Relaxed structures: amorphous Hf52Zr31Ta17 oxide

A learned potential made each cell by melting and quenching, and DFT then relaxed it at 0 K.

A cell of the glass, with its volume free (Hf17O69Ta6Zr10), relaxed in r2SCAN+rVV10:
102
Lattice="10.7945 0 0 0 10.7945 0 0 0 10.7945" pbc="T T T"
O 6.947 4.64 -0.001
O 7.226 0.372 0.124
O 10.175 5.161 0.091
O 2.009 6.433 0.072
O 5.175 1.979 0.524
O 8.419 2.53 0.518
O 2.001 0.626 0.555
O 3.792 4.552 0.715
Zr 5.572 5.784 1.136
O 1.675 8.85 1.081
Ta 0.449 1.87 1.223
Zr 0.533 6.922 1.171
O 8.447 9.011 1.151
O 4.752 10.286 1.16
Hf 8.563 4.481 1.308
O 10.411 0.168 1.367
O 2.105 2.881 1.53
Hf 6.862 1.796 1.611
Hf 6.535 9.29 1.8
Zr 2.972 10.085 2.035
O 7.428 6.072 2.054
O 5.352 7.643 2.149
O 10.26 3.193 2.292
O 7.616 0.222 2.744
O 7.363 3.524 2.663
O 9.734 5.684 2.747
O 1.699 5.937 2.727
Hf 2.936 4.292 2.753
O 4.896 4.884 2.877
Zr 9.454 9.686 2.86
O 0.043 8.134 3.11
O 5.65 1.763 3.311
O 2.729 0.65 3.449
O 7.831 8.511 3.466
O 2.945 8.576 3.53
O 5.528 9.764 3.849
O 10.486 0.247 3.936
Ta 10.326 4.291 3.982
Hf 8.024 6.592 3.992
O 1.377 3.719 4.116
Hf 4.811 7.915 4.146
Zr 5.796 3.591 4.23
O 3.696 3.06 4.258
Zr 1.545 7.299 4.326
Hf 6.624 0.577 4.64
O 6.184 6.403 4.732
O 3.441 6.29 4.758
O 9.885 2.731 5.031
O 8.658 4.843 4.956
Ta 3.218 1.162 5.223
O 7.247 2.478 5.295
O 0.413 5.588 5.312
O 8.352 10.618 5.384
O 9.123 7.535 5.621
Ta 10.313 0.831 5.714
O 1.31 1.574 5.728
O 5.078 1.111 5.929
O 2.976 10.258 5.937
O 5.113 4.24 6.084
Hf 1.762 3.701 6.161
O 4.715 8.04 6.192
O 1.429 7.769 6.328
Ta 4.454 6.003 6.469
Hf 8.643 3.421 6.63
O 10.583 10.051 6.637
Hf 8.759 9.135 6.736
O 3.203 2.472 6.807
O 2.858 5.084 7.116
Hf 10.54 6.671 7.081
O 9.176 1.54 7.277
O 0.17 3.611 7.358
Zr 2.906 8.95 7.415
O 6.887 3.573 7.646
O 8.996 5.393 7.563
Hf 5.091 2.528 7.69
O 6.035 6.155 7.687
O 3.678 7.09 8.124
O 7.287 9.12 8.081
O 9.716 8.086 8.183
O 0.779 5.867 8.63
O 6.533 1.248 8.651
O 4.528 9.544 8.659
Hf 5.682 7.873 8.831
O 1.714 9.594 8.82
Hf 7.409 5.119 8.855
O 8.96 3.49 9.028
O 3.958 1.352 9.111
O 4.441 3.891 9.087
Ta 0.046 4.203 9.258
Zr 8.459 1.457 9.478
Zr 3.088 5.586 9.479
O 9.549 10.522 9.535
O 1.874 3.779 9.65
O 7.594 6.953 9.618
Hf 8.485 8.719 9.918
Hf 5.384 0.124 9.96
O 4.84 6.597 10.237
O 10.788 2.267 10.283
Zr 0.658 9.894 10.397
O 6.325 8.936 10.496
Hf 3.469 2.69 10.566
O 10.363 8.15 10.659

A cell of the glass, with its volume free (Hf17O69Ta6Zr10), relaxed in r2SCAN+rVV10:
102
Lattice="10.9956 0 0 0 10.9956 0 0 0 10.9956" pbc="T T T"
O 7.27 3.801 0.108
O 9.579 6.877 0.339
O 10.023 9.821 0.429
Hf 2.686 7.046 0.769
O 5.266 9.783 0.754
Zr 0.711 4.385 0.896
O 5.186 1.711 0.98
O 9.179 1.878 1.236
O 6.755 6.384 1.179
Zr 7.205 2.285 1.297
O 4.881 4.399 1.522
O 1.505 8.623 1.457
Ta 6.145 8.141 1.59
O 2.92 0.884 1.661
O 2.232 5.372 1.915
O 10.096 4.899 2.038
O 4.275 7.368 2.077
Zr 8.934 6.692 2.231
Zr 4.873 0.157 2.254
O 0.422 2.824 2.456
O 7.683 8.344 2.572
O 0.636 10.829 2.672
O 6.746 0.709 3.024
Ta 1.622 1.5 2.966
Hf 3.858 4.745 3.12
O 10.436 7.737 3.152
O 7.673 2.995 3.264
O 2.878 2.963 3.434
Ta 0.76 9.048 3.368
O 5.301 9.282 3.386
Zr 9.793 3.714 3.674
O 8.401 5.449 3.776
O 2.442 8.515 3.912
O 5.443 6.03 3.958
O 4.129 0.499 4.108
O 9.793 1.498 4.284
O 5.076 3.529 4.323
Hf 4.195 7.635 4.27
Ta 7.851 1.378 4.57
Hf 6.781 4.62 4.603
O 2.868 5.984 4.652
O 1.594 1.242 4.858
O 0.026 4.578 4.947
O 7.511 10.283 5.134
O 0.444 9.629 5.183
Zr 3.778 2.267 5.283
Hf 5.42 10.379 5.289
O 8.268 3.257 5.494
O 6.202 1.496 5.613
O 4.776 8.629 5.881
Hf 10.958 0.651 6.029
Hf 1.527 5.287 5.995
O 2.495 3.574 6.181
O 6.885 5.443 6.386
O 8.727 0.956 6.485
O 4.114 0.551 6.643
O 4.742 3.19 6.986
O 7.648 8.093 6.996
Ta 8.109 9.93 7.006
O 9.976 9.946 7.024
O 10.979 2.334 7.12
O 0.629 6.762 7.163
Zr 0.669 8.813 7.285
Zr 8.955 2.898 7.457
O 6.431 10.715 7.537
O 1.285 10.944 7.494
O 3.421 5.932 7.647
O 2.634 8.829 7.602
Hf 5.812 1.709 7.715
O 9.211 4.908 7.837
Ta 7.784 6.287 7.772
Hf 3.33 3.992 8.152
O 1.259 4.431 8.206
Hf 3.196 10.745 8.253
O 7.228 2.8 8.354
O 2.654 1.996 8.687
O 9.353 7.173 8.674
Hf 3.79 7.567 8.791
O 4.818 9.246 8.876
O 9.582 1.818 9.126
Zr 10.905 5.753 9.065
O 6.572 6.098 9.124
O 8.281 10.025 9.065
Zr 0.618 2.392 9.191
O 4.938 0.845 9.342
O 0.137 8.879 9.298
O 4.457 3.652 9.828
Hf 6.297 10.212 9.886
O 10.616 4.029 10.143
O 2.5 8.304 10.149
Hf 9.157 8.445 10.244
O 2.781 10.905 10.24
O 0.434 0.763 10.472
O 4.227 6.497 10.491
O 1.189 6.035 10.647
Hf 9.366 0.665 10.744
Hf 3.563 1.836 10.715
O 7.159 8.566 10.84
Hf 1.135 9.817 10.823
O 7.313 0.647 10.917
Hf 5.759 5.02 10.851
O 1.898 2.98 10.981

A cell of the glass, with its volume free (Hf17O69Ta6Zr10), relaxed in r2SCAN+rVV10:
102
Lattice="10.8003 0 0 0 10.8003 0 0 0 10.8003" pbc="T T T"
O 9.396 4.464 0.025
Zr 9.806 8.255 0.04
O 7.985 9.308 0.17
O 1.354 9.176 0.256
O 9.19 1.504 0.473
O 0.725 3.121 0.549
O 8.145 6.683 0.54
O 6.56 3.981 0.702
O 5.829 10.382 0.861
Zr 6.597 8.026 1.051
O 0.005 6.857 1.203
Hf 3.516 6.248 1.281
Zr 7.978 0.01 1.558
O 10.052 9.609 1.59
O 3.127 2.357 1.807
Hf 8.15 4.888 1.764
Hf 5.282 2.836 1.919
O 1.75 5.186 1.859
O 4.769 7.769 1.907
O 1.08 0.642 2.136
Hf 10.437 2.012 2.109
Ta 1.131 9.57 2.117
O 4.255 4.638 2.294
O 2.333 7.71 2.363
O 6.635 1.439 2.458
O 6.839 6.238 2.571
O 7.447 9.071 2.678
O 8.952 3.3 2.813
O 9.121 0.794 3.072
O 9.697 5.58 3.114
Hf 0.714 6.552 3.177
Zr 2.562 3.822 3.307
O 2.949 10.138 3.28
O 6.506 3.822 3.383
O 0.634 3.219 3.511
O 0.337 8.51 3.588
Zr 3.996 8.406 3.722
Zr 7.711 2.145 4.148
O 3.808 2.473 4.333
O 2.271 5.486 4.337
Ta 6.46 5.641 4.401
O 4.751 6.552 4.436
O 5.469 9.262 4.606
Hf 10.006 4.289 4.694
Hf 7.454 9.076 4.738
Zr 2.945 0.619 4.883
O 7.305 0.299 4.956
O 1.031 10.597 4.971
O 7.457 7.057 5.071
O 8.045 4.45 5.24
O 9.544 2.291 5.263
O 0.089 6.526 5.256
O 2.689 8.051 5.352
Zr 0.677 8.634 5.644
O 9.526 9.63 5.694
O 5.515 4.688 5.909
O 1.713 1.891 5.992
O 6.713 2.366 6.117
Hf 3.476 6.145 6.094
Hf 10.437 0.77 6.228
O 4.464 0.77 6.257
O 0.426 4.289 6.316
Zr 4.601 2.853 6.398
O 3.06 4.176 6.718
O 7.118 9.241 6.847
Hf 6.691 0.4 6.937
Hf 7.357 4.043 7.257
O 10.488 7.948 7.288
O 8.673 0.425 7.54
Ta 1.524 3.094 7.48
O 8.986 5.378 7.523
Hf 0.156 6.015 7.455
O 4.691 6.812 7.477
O 0.979 10.285 7.477
O 2.126 6.579 7.642
O 10.736 2.01 7.844
Hf 8.973 9.179 7.766
O 5.494 3.168 8.142
O 2.788 2.304 8.649
O 8.349 3.044 8.659
O 5.828 0.284 8.778
O 6.686 5.226 8.821
O 0.618 4.225 8.908
O 3.134 9.297 8.941
O 8.348 7.791 9.039
Hf 3.719 7.339 9.065
Hf 8.463 5.855 9.426
O 10.322 9.627 9.397
Ta 1.411 10.243 9.356
O 10.52 6.533 9.5
Hf 9.948 2.594 9.715
Zr 5.212 4.147 9.896
O 0.903 1.166 9.997
O 5.263 8.467 10.05
Ta 4.827 10.322 10.105
O 3.03 4.153 10.431
O 2.326 6.648 10.443
O 3.098 0.342 10.529
O 4.811 6.094 10.494
Ta 2.575 2.287 10.741
O 4.755 2.309 10.772
Hf 0.805 5.296 10.795

A cell of the glass, with its volume free (Hf17O66Ta4Zr11), relaxed in r2SCAN+rVV10:
98
Lattice="10.7252 0 0 0 10.7252 0 0 0 10.7252" pbc="T T T"
O 9.912 6.528 0.031
Ta 4.706 1.655 0.472
O 2.479 7.468 0.65
O 7.764 9.045 0.618
O 5.573 3.414 0.727
Zr 1.515 0.778 0.757
O 4.951 5.953 0.751
O 10.313 10.649 0.842
Zr 7.571 0.293 0.914
Hf 7.52 4.219 1.031
O 4.969 8.924 1.111
O 7.816 6.338 1.186
O 8.029 2.265 1.393
O 2.994 2.279 1.512
O 0.687 5.436 1.568
O 0.35 2.424 1.719
Ta 1.668 3.83 1.692
O 0.274 8.042 1.653
O 5.6 0.583 1.805
Hf 9.62 6.355 2.168
O 3.019 5.202 2.354
O 1.668 10.635 2.54
O 9.018 4.408 2.561
Hf 1.869 6.972 2.56
O 8.573 0.096 2.698
Hf 10.355 9.761 2.724
O 6.542 4.695 2.925
Hf 5.207 9.253 2.992
Hf 9.235 2.107 3.056
Zr 4.914 5.823 3.071
O 9.168 8.081 3.28
O 6.211 7.526 3.534
O 3.652 7.728 3.458
O 1.688 3.291 3.741
O 0.398 6.065 3.774
O 10.543 0.755 4.037
O 1.176 8.397 4.01
O 3.918 10.338 4.093
Zr 2.221 1.214 4.196
O 7.647 2.422 4.156
Hf 7.916 4.381 4.444
O 6.466 9.917 4.566
O 4.33 4.929 4.695
O 9.769 3.523 4.829
Zr 7.694 8.17 4.879
O 3.955 1.999 5.066
O 8.752 6.286 5.053
Hf 2.865 8.751 5.246
Hf 10.661 7.283 5.301
O 1.759 10.439 5.407
Hf 0.816 3.873 5.484
O 9.549 9.083 5.613
Hf 5.248 0.438 5.686
O 6.615 4.549 5.931
O 1.081 1.996 6.045
Zr 10.542 0.202 6.081
Hf 4.677 3.65 6.167
O 0.8 5.721 6.3
O 3.968 7.318 6.458
O 6.865 7.47 6.565
O 1.519 7.986 6.56
O 5.924 2.023 6.697
O 3.98 9.898 6.658
O 2.799 4.243 7.019
O 6.387 10.278 7.322
Hf 2.435 6.324 7.441
O 9.152 0.644 7.467
Zr 5.431 8.461 7.541
O 0.778 10.262 7.721
O 3.2 1.51 7.839
Hf 7.309 4.937 7.805
O 7.997 3.178 8.015
O 0.263 3.837 7.997
O 5.305 4.427 8.026
Zr 7.303 1.306 8.156
O 8.958 5.943 8.468
Zr 2.671 10.475 8.491
Hf 2.03 2.939 8.619
O 3.721 8.717 8.875
O 1.067 6.448 8.981
O 3.682 6.006 9.178
O 6.198 7.681 9.305
Zr 10.168 10.638 9.296
Ta 10.36 4.931 9.432
O 9.667 8.67 9.443
O 0.972 1.438 9.507
O 8.394 0.689 9.832
O 3.763 3.129 9.825
O 5.99 1.204 9.894
Ta 4.878 4.679 9.931
O 6.831 5.005 9.866
O 1.379 9.737 10.097
Hf 8.059 7.481 10.218
O 1.402 3.994 10.386
Hf 0.706 7.87 10.359
O 3.381 0.455 10.452
O 9.217 4.023 10.525
Zr 4.31 7.683 10.531

A cell of the glass, with its volume free (Hf17O69Ta6Zr10), relaxed in r2SCAN+rVV10:
102
Lattice="10.7145 0 0 0 10.7145 0 0 0 10.7145" pbc="T T T"
O 2.933 1.401 0.061
O 7.485 4.302 0.136
O 7.046 1.547 0.214
O 9.414 2.844 0.337
O 4.095 3.879 0.358
Zr 0.704 5.129 0.41
Ta 5.953 3.188 0.527
O 1.361 3.125 0.646
Ta 8.93 0.92 0.727
Hf 3.777 5.939 0.677
O 1.454 7.253 0.828
O 2.339 9.738 0.814
Zr 7.418 6.15 1.139
Ta 3.967 0.114 1.156
O 8.611 10.019 1.596
O 4.923 1.85 1.669
Hf 3.027 2.972 1.763
O 5.746 4.783 1.932
O 9.057 7.169 2.008
O 2.564 4.899 2.141
O 10.314 1.332 2.247
O 10.569 4.739 2.201
O 6.536 7.63 2.252
O 7.931 1.875 2.433
O 3.854 7.03 2.406
Hf 2.255 8.39 2.437
O 4.077 9.568 2.594
O 2.74 1.181 2.669
Zr 9.515 3.177 2.95
O 8.08 4.829 3.012
Hf 8.221 8.714 3.081
O 6.434 10.143 3.439
Hf 1.023 0.933 3.529
Hf 10.15 6.265 3.47
O 1.308 6.798 3.484
O 1.004 9.619 3.526
Hf 5.218 8.257 3.833
Ta 7.432 0.881 4.032
Zr 6.146 4.517 3.959
O 0.587 2.87 4.067
Hf 3.088 5.852 4.055
O 8.901 10.352 4.288
O 3.851 3.906 4.35
O 5.138 6.189 4.445
O 6.337 2.498 4.474
O 3.259 7.981 4.522
O 9.707 7.952 4.489
O 7.152 8.034 4.716
O 8.875 2.397 4.888
O 9.979 5.181 5.121
O 0.394 0.694 5.489
Zr 0.096 9.4 5.46
O 7.366 4.785 5.612
O 3.109 1.327 5.769
O 5.14 8.982 5.889
O 7.172 0.618 6.043
Hf 10.691 2.597 6.086
O 2.63 6.036 6.057
Hf 3.522 3.17 6.263
Hf 7.354 2.714 6.418
Zr 7.163 9.21 6.372
O 1.918 9.344 6.405
O 1.517 3.764 6.493
Ta 8.798 5.626 6.565
Hf 3.426 7.882 6.626
O 5.529 3.524 6.766
O 9.452 9.652 7.001
O 9.223 3.68 7.086
O 8.174 7.378 7.147
Hf 3.123 0.242 7.474
O 10.321 6.025 7.769
O 5.075 6.905 7.796
O 4.946 0.868 7.889
O 3.58 4.511 7.929
Hf 1.713 5.32 7.939
O 10.657 1.659 8.039
O 2.043 7.288 8.172
O 2.573 2.088 8.263
O 7.747 2.168 8.336
O 7.674 5.146 8.295
O 6.632 9.426 8.32
Zr 5.472 4.921 8.367
O 3.761 9.132 8.381
Hf 10.213 10.481 8.68
O 1.616 10.501 8.913
Zr 6.459 0.681 9.104
Zr 9.101 7.278 9.094
O 0.464 3.894 9.224
Zr 8.96 3.732 9.305
O 5.647 3.067 9.421
Hf 5.449 8.093 9.414
O 10.588 8.564 9.468
Ta 1.346 1.981 9.704
O 8.512 10.712 9.692
Hf 2.039 8.575 9.764
O 2.329 5.473 9.979
O 5.508 6.006 10.238
O 7.455 7.57 10.21
O 9.567 5.728 10.341
O 0.029 0.726 10.519
O 3.803 7.802 10.528
O 5.216 10.212 10.577

A cell of the glass, with its volume free (Hf17O69Ta6Zr10), relaxed in r2SCAN+rVV10:
102
Lattice="10.9312 0 0 0 10.9312 0 0 0 10.9312" pbc="T T T"
O 3.275 0.495 0.107
O 9.958 7.041 0.087
Hf 4.966 10.467 0.09
O 8.774 1.373 0.178
Zr 2.991 5.141 0.184
O 6.736 8.87 0.474
O 8.038 3.749 0.59
O 7.688 6.171 0.579
Hf 10.095 10.813 0.753
Hf 0.871 7.542 0.852
Hf 4.98 7.52 0.857
O 0.973 5.387 1.013
O 2.894 7.083 1.013
Zr 9.46 5.353 1.094
O 4.866 5.491 1.297
O 6.432 0.399 1.371
Ta 7.288 2.095 1.377
O 5.803 3.274 1.568
O 2.926 3.818 1.767
O 0.479 9.289 1.828
O 0.123 1.131 1.93
O 4.603 9.31 1.916
O 9.007 9.932 2.309
Zr 7.008 9.448 2.432
O 10.189 4.101 2.648
O 10.605 6.967 2.564
O 6.143 7.507 2.626
Hf 1.289 4.464 2.888
Hf 4.557 4.142 3
O 8.014 2.21 3.096
O 3.116 0.116 3.403
Hf 1.192 0.513 3.405
Ta 10.13 8.561 3.493
O 8.057 5.415 3.642
O 1.655 2.572 3.687
O 8.158 8.291 3.837
O 4.968 2.348 3.876
O 2.963 5.286 3.878
O 5.988 10.454 3.92
Hf 4.199 9.297 3.961
Ta 6.914 6.809 4.321
O 0.389 9.849 4.43
Hf 9.17 3.917 4.492
O 5.481 5.35 4.481
O 2.717 8.05 4.589
Zr 6.81 1.354 4.698
O 0.441 4.535 4.873
O 5.299 7.87 5.03
O 10.225 7.553 5.067
Zr 3.762 1.278 5.162
O 8.291 0.302 5.372
O 10.267 2.273 5.45
O 1.634 0.92 5.539
O 7.448 3.183 5.495
Hf 3.793 6.477 5.453
Ta 1.203 2.949 5.623
O 3.196 3.101 5.85
O 3.693 10.209 5.751
O 7.621 6.718 6.103
O 5.505 1.109 6.249
O 9.101 4.814 6.328
Zr 1.827 9.543 6.258
Hf 9.323 1.063 6.827
O 2.613 5.459 6.82
Hf 9.77 6.69 6.786
Zr 6.915 4.765 6.895
O 5.194 6.03 7.148
O 3.193 7.914 7.174
O 0.674 7.987 7.195
O 10.345 10.439 7.301
O 5.456 3.468 7.449
O 1.427 3.099 7.495
Hf 3.559 3.909 7.93
O 0.172 5.591 7.968
O 7.764 1.509 8.051
O 1.924 10.3 8.087
Ta 1.907 6.718 8.231
Hf 5.71 1.536 8.278
O 10.002 2.537 8.267
O 3.609 1.903 8.415
O 9.307 7.687 8.428
Zr 5.011 7.753 8.479
O 6.834 8.387 8.559
O 7.511 4.547 8.842
Zr 10.735 9.236 8.86
Ta 0.344 3.811 9.015
O 5.441 10.782 9.151
O 2.003 4.84 9.289
O 3.449 6.598 9.346
Hf 2.17 0.847 9.511
Hf 8.435 2.807 9.584
O 1.156 7.841 9.75
O 4.388 4.186 9.889
O 6.455 2.42 10.116
O 1.238 2.542 10.089
O 5.868 6.623 10.066
Hf 7.989 7.798 10.091
O 9.93 4.286 10.237
O 0.493 10.743 10.182
O 4.344 8.738 10.26
O 9.217 9.478 10.286
Zr 6.227 4.663 10.746
